Relaxed crystal structures

NiRh2 (Immm), relaxed in r2SCAN:
{"group": "Immm", "cell": {"a": 2.654, "b": 7.88, "c": 3.684}, "sites": [["Ni", "2a", 0, 0, 0], ["Rh", "4g", 0, 0.3353, 0]]}

Rh2Pt (C2/m), relaxed in PBEsol:
{"group": "C2/m", "cell": {"a": 4.687, "b": 8.119, "c": 4.686, "beta": 109.5}, "sites": [["Pt", "4g", 0, 0.1666, 0], ["Rh", "2b", 0, 0.5, 0], ["Rh", "2c", 0, 0, 0.5], ["Rh", "4h", 0, 0.6649, 0.5]]}

Rh2Pt (Fddd), relaxed in PBEsol:
{"group": "Fddd", "origin": 2, "cell": {"a": 5.404, "b": 7.655, "c": 16.25}, "sites": [["Pt", "16g", 0.125, 0.125, 0.7084], ["Rh", "16g", 0.125, 0.125, 0.0425], ["Rh", "16g", 0.125, 0.125, 0.8758]]}

Rh2Pt (P63/mcm), relaxed in PBEsol:
{"group": "P6_3/mcm", "cell": {"a": 4.683, "c": 8.865}, "sites": [["Pt", "4d", "1/3", "2/3", 0], ["Rh", "2b", 0, 0, 0], ["Rh", "6g", 0.3304, 0, 0.25]]}

Rh2Pd (P-3m1), relaxed in PBEsol:
{"group": "P-3m1", "cell": {"a": 2.693, "c": 19.824}, "sites": [["Pd", "1a", 0, 0, 0], ["Pd", "2d", "1/3", "2/3", 0.1151], ["Rh", "2d", "1/3", "2/3", 0.7725], ["Rh", "2c", 0, 0, 0.3354], ["Rh", "2d", "1/3", "2/3", 0.4451]]}
